Relaxed point defects in SrAl2O4 (P63)

Each is one defect in a periodic cell, named by the atoms that it adds and removes. Nearby atoms may have rearranged, and its site needn't be the most stable one. Unless it was free, the lattice is the bulk crystal's, which may come from another functional.

One interstitial P atom (Al36O72PSr18, charge -2, atomic moments summing to 0.5 μB), loosely relaxed in r2SCAN:
127
Lattice="8.9048 0 -8.4006 -4.4524 7.7118 -8.4006 4.4524 7.7118 8.4006" pbc="T T T"
Sr 4.56 7.83 -12.655
Al 2.873 5.153 -10.917
O 4.462 5.883 -10.867
Al 3.145 10.304 -10.9
Al 7.528 2.627 -10.842
Al 7.544 7.664 -10.823
O 0.069 8.419 -10.771
O 6.067 8.627 -10.819
Al 7.356 12.956 -10.761
Al -1.581 7.667 -10.669
O 2.969 8.568 -10.737
O 5.991 3.408 -10.471
O 7.365 11.246 -10.361
O 7.299 6.014 -10.262
Al 5.812 5.109 -10.058
O 1.617 6.071 -10.106
Al 1.543 7.824 -10.038
O 4.501 10.974 -10.004
Al 6.058 10.149 -9.944
O 5.291 5.074 -8.38
Sr 4.453 7.703 -8.4
O 1.723 8.325 -8.369
Sr -0.033 5.174 -8.301
O 6.307 9.557 -8.318
Sr 8.921 10.33 -8.253
Sr 4.424 12.873 -8.268
P -1.748 7.885 -8.172
O 2.679 11.781 -6.832
O 1.693 4.091 -6.664
Al 5.774 5.16 -6.696
O 8.962 7.075 -6.668
Al 1.576 7.776 -6.703
Al 6.014 10.109 -6.687
O 6.164 11.853 -6.744
O 8.822 1.802 -6.645
O 3.02 6.766 -6.543
O 7.252 4.248 -6.437
O 6.017 6.876 -6.413
O 0.208 6.77 -6.286
O 7.399 14.473 -6.349
O 4.422 9.54 -6.231
Al 2.836 5.157 -5.862
Al 7.516 2.625 -5.815
O 4.444 4.433 -5.812
Al 7.504 7.611 -5.841
Al -1.325 7.688 -5.769
O 1.624 9.254 -5.768
O 7.324 9.358 -5.792
Al 2.95 10.403 -5.796
O 8.907 11.997 -5.824
Al 7.328 12.786 -5.824
O 6.11 1.589 -5.665
O -2.632 6.467 -5.497
O -1.854 9.406 -5.529
Sr -0.157 5.279 -4.282
Sr 4.347 7.703 -4.349
O 8.087 2.808 -4.166
Sr 8.997 5.056 -4.207
O 2.301 5.486 -4.228
O 7.664 7.054 -4.193
O 3.091 10.988 -4.156
O 6.788 12.781 -4.169
Sr 4.386 2.536 -4.1
O -0.704 7.641 -4.03
Sr 0.028 10.112 -3.984
Sr 8.878 10.257 -4.02
Sr 4.36 13.067 -3.858
Al 2.859 5.29 -2.583
O 4.506 5.92 -2.581
Al 7.386 7.585 -2.559
O 2.75 8.68 -2.555
O 6.016 8.686 -2.638
Al 2.982 10.424 -2.498
O 1.477 1.094 -2.361
O 2.896 3.56 -2.305
O 6.101 3.468 -2.167
O 11.769 8.601 -2.237
O 0.043 13.677 -2.213
O 8.823 8.48 -2.075
O 7.374 11.198 -1.96
O 2.904 13.591 -1.862
O 1.512 11.125 -1.83
Al 5.763 5.127 -1.662
Al 5.994 10.14 -1.664
O 4.464 10.981 -1.738
Al 1.571 2.648 -1.577
O -0.044 3.331 -1.57
O 7.197 6.133 -1.592
O -0.072 8.499 -1.582
O 10.566 6.125 -1.482
O 1.764 6.177 -1.524
Al 1.579 7.93 -1.476
Al 10.355 7.866 -1.507
Al 1.383 12.838 -1.455
Sr 4.513 2.548 -0.172
Sr 13.142 7.637 -0.057
O 5.063 5.047 -0.049
O 6.268 9.561 -0.036
Sr 8.814 10.322 -0.024
O 2.047 2.838 0.102
Sr 0.116 5.084 0.138
Sr 4.466 7.642 0.094
O 2.022 8.509 0.125
O 10.409 8.347 0.18
O 0.871 12.913 0.224
Al 5.695 5.069 1.596
Al 6.035 10.057 1.631
Al 1.543 2.513 1.749
Al 1.641 7.838 1.704
Al 10.432 7.801 1.848
O 2.847 11.779 1.829
O 6.073 6.758 1.871
Al 1.41 12.811 1.898
O 2.954 6.708 1.954
O 4.491 9.374 2.089
O 8.976 6.871 2.203
O 1.436 4.229 2.253
O 7.415 9.309 2.412
O 4.445 4.362 2.611
Al 2.874 5.134 2.709
Al 7.416 7.564 2.655
O 1.654 9.238 2.75
Al 3.083 10.26 2.654
O 7.168 7.25 4.341
Sr 4.522 7.68 4.281
O 3.46 10.657 4.3
O 2.506 5.514 4.374

One interstitial P atom (Al36O72PSr18, atomic moments summing to 0.6 μB), loosely relaxed in r2SCAN:
127
Lattice="8.9048 0 -8.4006 -4.4524 7.7118 -8.4006 4.4524 7.7118 8.4006" pbc="T T T"
Sr 4.434 7.709 -12.653
Al 7.395 7.617 -11.047
Al 3.22 10.285 -11.003
Al 7.497 2.501 -10.907
Al 2.878 5.333 -10.932
O 2.831 8.584 -10.912
Al -1.561 7.587 -10.754
Al 7.303 13.003 -10.792
O 4.507 5.964 -10.727
O 5.996 8.619 -10.725
O 6.05 3.466 -10.642
O 7.298 11.252 -10.593
O -0.062 8.466 -10.466
O 7.379 6.047 -10.252
Al 5.898 5.132 -10.074
O 1.653 6.118 -9.951
Al 1.531 7.872 -9.99
Al 6.049 10.191 -9.94
O 4.444 10.896 -9.894
Sr 4.468 2.744 -8.519
O 5.576 4.969 -8.373
Sr 4.409 7.725 -8.429
O 1.887 8.494 -8.396
Sr 8.91 5.212 -8.338
O 6.536 9.84 -8.279
Sr 0.093 5.135 -8.221
Sr -0.005 10.054 -8.091
Sr 4.441 12.769 -8.118
O -0.143 7.286 -6.97
O 2.759 6.504 -6.924
O 8.847 1.921 -6.84
Al 1.541 7.798 -6.782
O 7.319 14.442 -6.661
Al 5.803 5.109 -6.649
O -2.989 6.87 -6.599
Al 6.016 10.114 -6.626
O 4.373 9.479 -6.545
O 5.917 6.833 -6.355
O 6.012 11.836 -6.274
O 7.281 4.285 -6.218
O 4.395 4.281 -5.974
Al -1.548 7.667 -6
O -1.695 9.431 -5.994
O 2.857 11.964 -6.038
Al 2.888 5.145 -5.865
O 8.912 6.982 -5.922
O 1.513 9.41 -5.934
Al 7.629 2.618 -5.792
O 1.456 4.151 -5.849
Al 7.278 12.942 -5.759
Al 3.046 10.244 -5.705
O 6.253 1.541 -5.645
Al 7.31 7.538 -5.554
O 8.894 12.268 -5.62
O 7.087 9.273 -5.519
O -1.539 7.143 -4.33
P 1.793 7.249 -4.263
O 8.401 2.688 -4.209
Sr 8.887 5.143 -4.194
O 2.923 5.908 -4.216
O 6.824 13.458 -4.15
Sr 4.527 2.432 -4.104
Sr -0.235 4.954 -4.075
Sr -0.094 10.343 -4.117
Sr 8.946 10.267 -4.13
Sr 4.398 12.783 -4.119
Sr 4.702 7.891 -4.002
O 3.575 10.176 -4.031
O 7.079 6.985 -3.899
O 2.815 3.536 -2.657
O 6.261 3.628 -2.553
Al 3.026 5.247 -2.508
Al 3.084 10.296 -2.351
Al 7.361 7.592 -2.283
O -0.042 8.536 -2.326
O 1.6 11.236 -2.293
O 7.347 11.285 -2.345
O 8.889 8.447 -2.249
O 0.012 13.673 -2.175
O 1.514 0.953 -2.121
O 11.803 8.531 -2.082
O 4.544 5.929 -2.018
O -0.018 3.362 -1.883
O 6.026 8.707 -1.944
O 1.632 5.956 -1.773
Al 1.595 2.663 -1.721
Al 1.407 7.716 -1.661
O 4.472 11.163 -1.712
Al 5.966 5.007 -1.509
Al 10.323 7.81 -1.466
O 2.838 8.762 -1.547
Al 6.047 10.42 -1.531
Al 1.373 12.79 -1.509
O 10.51 6.068 -1.429
O 2.793 13.809 -1.44
O 7.295 6.154 -1.298
Sr 0.076 10.117 -0.2
O 2.057 2.836 -0.056
O 0.817 7.711 0.021
Sr 4.491 7.661 0.043
Sr 13.291 7.666 -0.047
O 5.624 4.483 0.126
O 0.875 12.415 0.122
O 10.211 8.427 0.159
O 6.494 10.587 0.156
Al 1.525 2.671 1.603
Al 1.34 7.775 1.672
O 4.404 9.576 1.699
Al 5.826 5.006 1.785
Al 10.397 7.826 1.783
Al 6.014 10.267 1.81
Al 1.308 12.824 1.76
O 6.016 6.75 1.867
O 2.845 6.881 1.86
O 1.483 9.477 2.089
O 1.453 4.327 2.179
O 8.946 6.919 2.204
O 2.844 12.034 2.158
Al 2.996 10.294 2.447
O 4.359 4.504 2.606
O 7.219 9.257 2.571
Al 2.808 5.324 2.671
Al 7.367 7.518 2.679
O 3.313 10.158 4.165
O 2.481 5.719 4.349
Sr 4.441 7.677 4.339
O 7.213 7.063 4.372

One interstitial P atom (Al36O72PSr18, charge +2, atomic moments summing to 0.6 μB), loosely relaxed in r2SCAN:
127
Lattice="8.9048 0 -8.4006 -4.4524 7.7118 -8.4006 4.4524 7.7118 8.4006" pbc="T T T"
Sr 4.276 7.737 -12.421
Al 7.552 2.585 -10.852
Al 2.843 5.269 -10.855
Al -1.393 7.59 -10.937
Al 7.211 7.537 -10.848
Al 3.07 10.335 -10.776
O 4.446 5.934 -10.621
O 2.793 8.611 -10.599
O 5.866 8.608 -10.586
O 7.32 11.221 -10.558
O 6.044 3.425 -10.518
O -0.129 8.517 -10.123
O 7.271 6.015 -9.973
O 1.558 6.096 -10.002
Al 5.791 5.061 -9.921
Al 6.023 10.215 -9.914
O 4.443 10.962 -9.892
Al 1.462 7.828 -9.789
O 5.277 4.854 -8.271
Sr 8.906 5.19 -8.264
Sr 4.421 7.721 -8.306
O 6.549 9.886 -8.283
Sr 0.238 10.422 -8.277
Sr 4.454 12.865 -8.29
P -1.796 7.769 -8.12
O 1.705 8.201 -8.101
O 1.815 4.217 -6.781
O -2.584 7.052 -6.816
Al 5.846 5.138 -6.648
O 6.09 6.885 -6.636
Al 6.071 10.195 -6.634
O 7.361 14.537 -6.625
O 4.448 9.529 -6.47
O 8.85 1.747 -6.427
O 7.371 4.276 -6.366
O 8.993 6.996 -6.354
Al 1.62 7.832 -6.393
O 6.069 11.934 -6.356
O 2.851 12.014 -6.404
O 2.97 6.778 -6.04
O 0.156 7.001 -5.864
O 6.055 1.632 -5.796
Al 7.442 7.626 -5.814
O 8.996 12.365 -5.814
Al 7.354 12.993 -5.81
Al 7.488 2.626 -5.748
Al 2.93 5.048 -5.693
O 1.656 9.442 -5.696
O 7.306 9.37 -5.698
Al 3.121 10.406 -5.729
O 4.598 4.504 -5.615
O -1.648 9.369 -5.605
Al -1.397 7.656 -5.501
Sr 8.782 5.148 -4.283
Sr 4.516 12.95 -4.307
O 7.228 6.987 -4.201
Sr 4.545 7.684 -4.246
O 7.939 2.828 -4.063
O 2.368 4.712 -4.061
O -2.016 6.933 -4.088
Sr 8.934 10.373 -4.081
O 3.63 10.682 -4.082
O 6.97 13.351 -4.141
Sr 4.435 2.539 -4.025
Sr 0.049 10.388 -4.024
Sr -0.015 5.247 -3.935
Al 11.734 5.219 -2.583
Al 7.336 7.573 -2.562
O 2.823 8.539 -2.46
O 11.764 8.554 -2.461
Al 3.105 10.275 -2.472
O 0.019 13.578 -2.536
O 1.591 0.868 -2.427
Al 2.848 5.07 -2.414
O 4.414 5.861 -2.377
O -0.129 8.349 -2.356
O 5.937 8.609 -2.426
O 8.827 8.461 -2.308
O 7.259 11.247 -2.158
O 1.567 11.087 -2.111
O 2.901 13.616 -2.063
O 6.034 3.468 -1.972
O 1.509 6.035 -1.797
Al 1.389 12.803 -1.761
Al 1.432 7.791 -1.716
Al 10.337 7.873 -1.691
O 2.902 3.487 -1.617
Al 5.807 5.166 -1.565
O 7.295 6.084 -1.646
O 10.631 6.142 -1.569
Al 6.013 10.136 -1.601
Al 1.599 2.355 -1.523
O 0.002 3.036 -1.39
O 4.397 10.796 -1.406
Sr 12.958 7.567 -0.303
O 10.561 8.484 -0.051
Sr 0.05 10.328 -0.149
O 0.895 12.828 -0.063
Sr 4.462 7.782 -0.021
O 1.518 8.303 -0.034
O 6.455 9.586 0.003
Sr 8.84 10.285 -0.039
O 5.333 5.192 0.123
Sr 4.531 12.766 0.058
O 1.991 1.556 0.198
Al 10.437 7.908 1.608
Al 6.081 10.182 1.609
Al 1.398 12.897 1.593
O 1.717 4.101 1.701
O 8.916 7.051 1.734
Al 1.553 7.894 1.675
Al 1.534 2.386 1.847
Al 5.829 5.246 1.804
O 2.944 6.823 1.876
O 4.462 9.587 1.924
O 2.877 12.059 1.913
O 6.056 6.918 2.271
Al 2.868 5.183 2.516
O 1.681 9.42 2.548
O 7.381 9.49 2.529
O 4.466 4.457 2.586
Al 7.564 7.759 2.594
Al 3.107 10.453 2.615
Sr 4.372 7.786 4.048
O 2.301 5.382 4.162
O 8.064 7.523 4.242
O 3.55 10.686 4.3

One interstitial S atom (Al36O72SSr18, charge -2), loosely relaxed in r2SCAN:
127
Lattice="8.9048 0 -8.4006 -4.4524 7.7118 -8.4006 4.4524 7.7118 8.4006" pbc="T T T"
S 4.409 7.924 -14.62
O 3.091 5.722 -12.199
O 6.858 7.571 -12.205
O 3.344 9.872 -12.182
Sr 4.448 7.723 -11.796
O 5.97 3.459 -10.575
O 0.019 8.517 -10.564
Al 3.017 5.222 -10.519
Al 7.335 7.712 -10.526
Al 3.005 10.207 -10.502
O 7.384 11.153 -10.542
O 1.541 6.025 -9.991
O 7.381 6.026 -10.025
O 4.454 11.078 -10.011
O 4.501 5.829 -9.778
O 6.068 8.683 -9.766
Al 6.036 4.951 -9.66
O 2.808 8.618 -9.749
Al 1.281 7.732 -9.641
Al 6.054 10.449 -9.645
Sr 4.459 7.701 -8.05
O 6.386 4.38 -8.04
O 0.607 7.718 -8.022
O 6.374 11.016 -8.017
O 1.296 4.293 -6.606
O 8.985 6.698 -6.63
O 3.071 12.138 -6.636
Al 5.826 4.89 -6.463
Al 1.342 7.926 -6.45
O 4.151 4.38 -6.413
O -1.782 6.219 -6.367
Al 6.188 10.287 -6.441
O 6.269 13.846 -6.374
O 8.883 3.224 -6.273
O 5.995 6.653 -6.347
O 2.778 6.898 -6.346
O 7.479 9.114 -6.337
O 1.712 9.63 -6.344
O 4.581 9.556 -6.321
O 6.028 1.628 -6.028
O -1.621 9.381 -6.019
O 8.944 12.2 -5.984
Al 2.676 5.17 -5.947
Al 7.541 7.422 -5.933
Al 3.144 10.526 -5.93
Al 7.48 2.487 -5.496
Al -1.538 7.708 -5.488
Al 7.421 12.901 -5.476
O 0.239 7.58 -5.15
O 6.628 4.092 -5.146
O 6.452 11.416 -5.143
O 2.463 5.139 -4.219
O 7.68 7.202 -4.212
Sr 4.462 7.689 -4.222
O 3.226 10.778 -4.209
Sr 4.576 2.711 -4.143
Sr 0.076 10.142 -4.147
Sr 8.744 10.289 -4.134
Sr 8.729 4.877 -3.982
Sr -0.08 5.396 -3.916
Sr 4.729 12.808 -3.893
Al -1.475 2.723 -2.814
Al 11.743 5.073 -2.789
Al 3.092 15.342 -2.788
O 1.627 0.898 -2.699
O 11.768 8.675 -2.735
O -0.029 13.562 -2.713
Al 2.888 5.152 -2.532
Al 7.458 7.608 -2.535
O 2.84 8.607 -2.479
O 6.041 8.66 -2.474
Al 3.029 10.357 -2.533
O 4.492 5.874 -2.45
O 0.035 3.299 -2.105
O 10.505 6.103 -2.069
O 8.885 8.521 -2.076
O 2.827 13.755 -2.052
O 2.938 3.468 -2.048
O -0.021 8.489 -1.963
O 1.54 11.144 -2.036
O 7.364 11.204 -1.977
O 6.013 3.445 -1.933
Al 1.545 2.433 -1.823
O 1.61 6.076 -1.76
Al 10.484 7.85 -1.838
Al 1.321 12.867 -1.811
O 7.288 6.071 -1.711
O 4.464 10.993 -1.747
Al 1.547 7.82 -1.576
Al 6.011 10.175 -1.572
Al 5.813 5.134 -1.547
O 10.955 8.129 -0.171
O 1.49 1.917 -0.148
O 0.836 13.15 -0.145
Sr 4.223 2.664 0.123
Sr 0.099 4.83 0.085
O 5.246 5.168 0.106
Sr 9.136 5.371 0.079
Sr 4.461 7.704 0.122
O 1.852 8.274 0.086
O 6.256 9.693 0.091
Sr 8.941 10.058 0.108
Sr 0.168 10.396 0.079
Sr 4.159 12.938 0.087
O 2.313 4.025 1.176
O 8.721 7.682 1.172
O 2.345 11.396 1.157
Al 10.507 7.8 1.521
Al 1.382 12.873 1.52
Al 1.461 2.438 1.563
Al 5.948 5.226 1.717
Al 1.56 7.66 1.711
Al 5.864 10.241 1.718
O 3.003 6.708 2.042
O 6.055 6.956 2.03
O 4.315 9.462 2.036
Al 3.035 4.985 2.426
Al 7.531 7.837 2.425
Al 2.811 10.295 2.418
O 4.714 4.492 2.72
O 1.528 9.108 2.698
O 7.124 9.538 2.712
Sr 4.47 7.698 3.906
O 2.263 4.825 3.983
O 8.031 7.224 3.983
O 3.059 11.07 3.959
Sr 4.448 7.719 7.763

One interstitial S atom (Al36O72SSr18, charge +2), loosely relaxed in r2SCAN:
127
Lattice="8.9048 0 -8.4006 -4.4524 7.7118 -8.4006 4.4524 7.7118 8.4006" pbc="T T T"
Sr 4.304 7.675 -12.524
Al 7.253 7.546 -10.858
Al 7.547 2.576 -10.849
Al 2.784 5.259 -10.83
O 2.529 8.63 -10.826
Al 2.966 10.338 -10.762
O 5.847 8.591 -10.706
O 6.04 3.438 -10.562
O 4.393 5.937 -10.629
O 7.27 11.183 -10.538
O 7.2 6.047 -9.953
Al 5.751 5.063 -9.934
O 1.516 6.092 -9.911
Al 5.969 10.16 -9.946
O 4.369 10.862 -9.868
Al 1.437 7.817 -9.769
O -0.41 8.334 -9.803
S -1.462 8 -8.496
O 5.245 4.794 -8.283
Sr 8.864 5.168 -8.263
Sr 4.502 7.746 -8.301
O 6.457 9.78 -8.317
Sr 4.42 12.85 -8.307
O 1.726 8.424 -8.18
Sr 0.344 10.563 -7.92
Al 5.836 5.136 -6.678
O 6.131 6.871 -6.688
O -2.781 6.954 -6.668
Al 6.069 10.166 -6.659
O 1.688 4.212 -6.567
Al 1.626 7.837 -6.522
O 7.389 14.531 -6.53
O 8.922 1.836 -6.434
O 7.368 4.308 -6.383
O 3.034 6.816 -6.371
O 4.478 9.471 -6.391
O 2.867 11.927 -6.399
O 6.056 11.915 -6.426
O 9.02 6.965 -6.322
O 0.153 6.941 -6.157
O 6.086 1.677 -5.906
Al 7.517 2.674 -5.771
Al 2.926 5.174 -5.755
Al 7.46 7.631 -5.848
O -1.526 9.363 -5.816
O 7.387 9.386 -5.806
O 8.948 12.258 -5.847
Al 7.336 12.939 -5.798
Al -1.431 7.603 -5.733
O 1.664 9.379 -5.672
Al 3.14 10.342 -5.68
O 4.573 4.577 -5.598
Sr 4.45 12.944 -4.345
Sr -0.015 5.233 -4.219
O 7.184 7.088 -4.213
Sr 4.476 7.598 -4.209
Sr 4.581 2.621 -4.052
O 7.773 2.937 -4.051
Sr 8.744 5.214 -4.128
O 2.4 5.4 -4.105
O -1.741 7.034 -4.128
Sr 8.912 10.359 -4.082
O 6.904 13.267 -4.127
Sr -0.033 10.284 -4.007
O 3.652 10.646 -4.043
Al 2.918 15.243 -2.655
O 1.537 0.879 -2.597
Al 11.684 5.16 -2.619
Al 7.316 7.593 -2.55
O -0.065 13.56 -2.474
Al 2.83 5.208 -2.428
O 2.82 8.512 -2.386
O 11.745 8.545 -2.441
Al 3.076 10.256 -2.45
O 8.812 8.469 -2.256
O 5.896 8.584 -2.33
O 2.811 13.564 -2.266
O 4.43 5.901 -2.222
O -0.138 8.406 -2.172
O 1.514 11.04 -2.159
O 2.855 3.477 -2.073
O 7.223 11.238 -2.141
O 5.979 3.475 -1.783
O 7.349 6.023 -1.764
O 10.451 6.06 -1.756
Al 1.335 12.75 -1.791
Al 1.559 2.4 -1.74
Al 10.341 7.809 -1.708
O 1.547 6.062 -1.585
Al 1.419 7.813 -1.597
Al 5.833 5.205 -1.452
Al 5.991 10.141 -1.548
O -0.021 3.01 -1.363
O 4.352 10.757 -1.345
Sr 13.137 7.607 -0.132
Sr 4.327 7.845 -0.124
O 10.577 8.327 -0.051
Sr 8.894 10.2 -0.095
Sr -0.016 10.322 -0.118
O 0.995 12.734 -0.065
O 2.101 1.68 -0.034
O 1.588 8.397 0.065
O 6.49 9.666 0.061
Sr 4.44 12.692 0.17
O 5.527 5.441 0.261
O 1.875 4.084 1.482
Al 10.459 7.872 1.632
Al 1.382 12.908 1.635
Al 1.626 2.386 1.702
Al 1.582 7.868 1.743
Al 6.081 10.167 1.685
O 8.927 7.029 1.828
O 2.988 6.802 1.906
O 4.46 9.535 1.923
Al 5.925 5.298 1.964
O 2.848 12.009 2.027
Al 2.901 5.136 2.463
O 4.518 4.422 2.572
O 7.381 9.5 2.622
O 1.741 9.317 2.73
Al 3.125 10.394 2.673
O 6.26 6.79 2.797
Al 7.683 7.808 2.789
O 2.295 5.214 4.1
Sr 4.273 7.766 4.058
O 3.668 10.628 4.332
O 8.407 7.731 4.4

One interstitial S atom (Al36O72SSr18, charge +4), loosely relaxed in r2SCAN:
127
Lattice="8.9048 0 -8.4006 -4.4524 7.7118 -8.4006 4.4524 7.7118 8.4006" pbc="T T T"
Sr 4.235 7.739 -12.83
O 6.308 8.756 -11.057
O 4.573 5.812 -10.986
Al 3.205 10.298 -10.973
O 6.086 3.28 -10.887
Al 2.89 5.255 -10.915
Al -1.454 7.671 -10.682
O 3.036 8.562 -10.701
Al 7.379 12.956 -10.591
O 7.281 6.074 -10.476
Al 5.934 4.905 -10.326
O 0.064 8.505 -10.252
O 7.484 11.257 -10.161
O 4.541 10.994 -10.064
Al 6.102 10.214 -10.005
Al 1.648 7.862 -9.941
O 1.884 6.155 -9.752
Sr 5.401 7.372 -9.151
O 5.592 4.854 -8.574
O 6.264 9.572 -8.359
Sr 8.955 5.081 -8.237
O 2.058 8.69 -8.172
Sr 8.942 10.229 -8.243
Sr -0.047 10.196 -7.956
S 3.291 8.128 -7.543
O 8.831 1.873 -6.778
Al 5.784 5.118 -6.823
Al 5.879 10.077 -6.752
O 5.956 6.861 -6.704
O 0.063 7.131 -6.718
O 3.907 9.313 -6.689
O 8.874 7.081 -6.479
O 2.805 7.152 -6.469
O 5.831 11.787 -6.469
O 7.28 14.441 -6.534
O 1.512 4.286 -6.32
O 7.222 4.27 -6.341
O 2.654 11.874 -6.267
O -2.934 6.752 -6.178
O -1.693 9.349 -6.075
O 4.349 4.637 -5.912
Al -1.449 7.626 -5.942
O 8.71 12.04 -5.949
Al 7.536 2.624 -5.837
Al 2.784 5.314 -5.836
Al 7.322 7.528 -5.815
Al 7.145 12.836 -5.83
O 6.906 9.24 -5.659
O 6.147 1.554 -5.645
Al 2.795 10.326 -5.533
Al 1.076 7.531 -5.297
O 1.477 9.233 -5.281
O 2.134 6.189 -4.381
O -0.542 7.422 -4.341
O 8.225 2.701 -4.225
O 7.234 6.974 -4.157
O 3.866 10.364 -4.194
Sr 4.287 12.888 -4.205
Sr 4.424 2.599 -4.087
Sr 8.916 5.08 -4.144
Sr 4.672 7.806 -4.055
Sr 8.741 10.217 -4.121
O 6.728 13.219 -4.147
Sr -0.046 4.743 -3.91
Sr -0.265 10.478 -3.885
O 2.394 3.727 -2.874
Al 2.723 5.443 -2.7
Al -1.191 7.666 -2.706
Al -1.333 2.343 -2.515
O 4.413 5.792 -2.545
Al 7.363 7.528 -2.484
Al 3.199 10.299 -2.539
O 1.749 11.296 -2.476
O 6.147 3.455 -2.363
O 2.974 8.576 -2.297
O 6.025 8.645 -2.26
O 8.879 8.372 -2.241
O 7.383 11.24 -2.196
O 11.842 8.374 -2.146
O 1.61 0.989 -1.961
O 0.082 13.637 -1.95
O 0.039 8.595 -1.916
Al 1.534 2.717 -1.671
Al 5.758 5.022 -1.667
O -0.142 3.294 -1.645
O 7.183 6.058 -1.574
O 1.547 6.153 -1.643
Al 6.056 10.263 -1.582
O 4.492 11.038 -1.629
Al 10.339 7.759 -1.495
Al 1.581 7.901 -1.485
Al 1.538 12.757 -1.496
O 2.94 13.809 -1.543
O 10.492 6.027 -1.397
Sr 8.896 10.309 -0.238
O 2.072 2.985 -0.025
O 5.294 4.824 0.017
Sr 13.223 7.694 -0.029
Sr 8.735 5.154 0.14
Sr 4.434 7.812 0.101
O 10.353 8.413 0.124
O 6.517 9.987 0.072
O 1.817 8.365 0.161
O 1.418 12.319 0.204
Sr 4.351 12.764 0.209
Al 1.504 2.642 1.618
O 4.334 9.712 1.648
Al 5.677 5.118 1.702
Al 6.003 10.253 1.71
Al 10.351 7.832 1.765
Al 1.548 7.858 1.808
Al 1.353 12.716 1.921
O 5.956 6.821 2.005
O 8.862 6.95 2.103
O 2.91 6.829 2.187
O 1.405 4.279 2.26
O 4.337 4.336 2.528
O 1.524 9.399 2.641
O 2.793 11.991 2.612
Al 7.357 7.65 2.693
O 7.192 9.39 2.653
Al 3.059 10.25 2.708
Al 2.822 5.19 2.769
O 3.81 10.031 4.279
O 7.342 7.264 4.41
Sr 4.574 7.585 4.391
O 2.603 5.283 4.499

One interstitial S atom (Al36O72SSr18, charge -1, atomic moments summing to 0.7 μB), loosely relaxed in r2SCAN:
127
Lattice="8.9048 0 -8.4006 -4.4524 7.7118 -8.4006 4.4524 7.7118 8.4006" pbc="T T T"
Sr 4.442 7.752 -12.465
Al 2.909 5.307 -10.856
Al 7.375 12.972 -10.924
Al 7.321 7.582 -10.823
Al 3.116 10.357 -10.814
O 6.105 3.499 -10.679
O -0.025 8.458 -10.747
O 4.5 5.978 -10.551
O 5.97 8.679 -10.584
O 7.463 11.237 -10.587
O 2.854 8.623 -10.418
O 4.618 11.262 -10.433
O 1.585 6.049 -10.003
Al 6.046 10.344 -10.046
Al 5.873 5.082 -9.935
Al 1.381 7.781 -9.916
O 7.279 6.127 -9.847
Sr 8.838 10.332 -8.498
O 5.43 4.708 -8.291
Sr 4.577 7.778 -8.34
O 6.293 10.154 -8.316
Sr 4.545 12.783 -8.296
Sr 8.914 5.133 -8.191
Sr 0.029 5.304 -8.181
O 0.908 8.036 -8.249
S 2.866 10.284 -8.235
O 2.879 6.769 -6.693
O 6.162 6.813 -6.652
O 8.87 1.771 -6.605
Al 5.846 5.085 -6.644
O -2.824 6.861 -6.592
Al 1.45 7.806 -6.6
Al 6.114 10.188 -6.571
O 7.387 14.494 -6.602
O 1.598 4.181 -6.298
O 9.037 6.883 -6.25
O 2.875 11.982 -6.253
O 7.334 4.232 -6.235
O 6.08 11.897 -6.159
O 4.665 9.372 -6.069
O 0.059 6.897 -5.997
O 7.515 9.317 -5.956
O 6.019 1.643 -5.889
Al 7.522 2.535 -5.798
Al 2.877 5.273 -5.781
Al 7.484 7.56 -5.791
O 4.476 4.569 -5.691
Al -1.529 7.565 -5.663
O -1.656 9.313 -5.678
Al 3.153 10.265 -5.731
O 8.955 12.217 -5.687
Al 7.385 12.989 -5.725
O 1.754 9.189 -5.573
Sr 4.531 12.84 -4.258
Sr 8.855 5.013 -4.241
Sr 0.035 5.216 -4.167
O 7.996 2.493 -4.13
Sr 4.477 2.599 -4.134
O 2.469 5.731 -4.131
O 7.257 7.043 -4.131
Sr 4.408 7.76 -4.105
Sr 0.121 10.295 -4.053
Sr 8.97 10.266 -4.098
O 7.004 13.501 -4.099
O -1.829 6.97 -4.039
O 3.531 10.616 -4.027
Al -1.297 2.61 -2.547
Al 2.881 5.322 -2.474
Al 7.365 7.597 -2.477
O 11.801 8.59 -2.456
Al 2.904 15.286 -2.534
O 1.538 0.962 -2.418
O 6.081 3.622 -2.426
Al 3.129 10.346 -2.36
O 0.086 13.655 -2.423
O 4.477 6.011 -2.253
O 5.998 8.691 -2.305
O 7.339 11.267 -2.262
O 2.851 3.574 -2.223
O -0.046 8.419 -2.243
O 8.9 8.429 -2.224
O 2.906 8.606 -2.182
O 1.613 11.169 -2.032
Al 10.456 7.817 -1.654
Al 1.571 2.514 -1.613
Al 5.841 5.141 -1.576
Al 6.057 10.273 -1.554
Al 1.365 12.839 -1.551
O -0.016 3.252 -1.533
O 1.616 6.097 -1.535
O 10.652 6.088 -1.521
O 7.263 6.165 -1.471
Al 1.465 7.847 -1.533
O 2.781 13.876 -1.485
O 4.474 11.008 -1.449
Sr 4.43 2.588 -0.265
Sr 8.97 10.219 -0.183
O 2.042 2.103 0.029
Sr 4.506 7.677 -0.011
O 10.578 8.408 -0.016
Sr 0.024 15.407 -0.022
O 5.254 4.905 0.065
O 1.417 8.394 0.124
O 6.583 9.917 0.077
O 0.707 12.679 0.071
Al 10.455 7.844 1.633
Al 1.605 2.401 1.701
Al 5.8 5.089 1.723
Al 6.074 10.172 1.73
Al 1.333 12.851 1.699
O 2.96 6.761 1.824
O 6.026 6.832 1.849
Al 1.562 7.833 1.77
O 4.458 9.486 1.824
O 8.958 6.972 1.939
O 2.816 11.938 1.924
O 1.608 4.137 1.988
Al 2.87 5.192 2.61
Al 7.43 7.548 2.602
Al 3.145 10.349 2.592
O 4.472 4.47 2.689
O 1.761 9.279 2.741
O 7.249 9.291 2.69
Sr 4.485 7.718 4.115
O 2.377 5.561 4.248
O 7.322 6.932 4.242
O 3.726 10.608 4.227
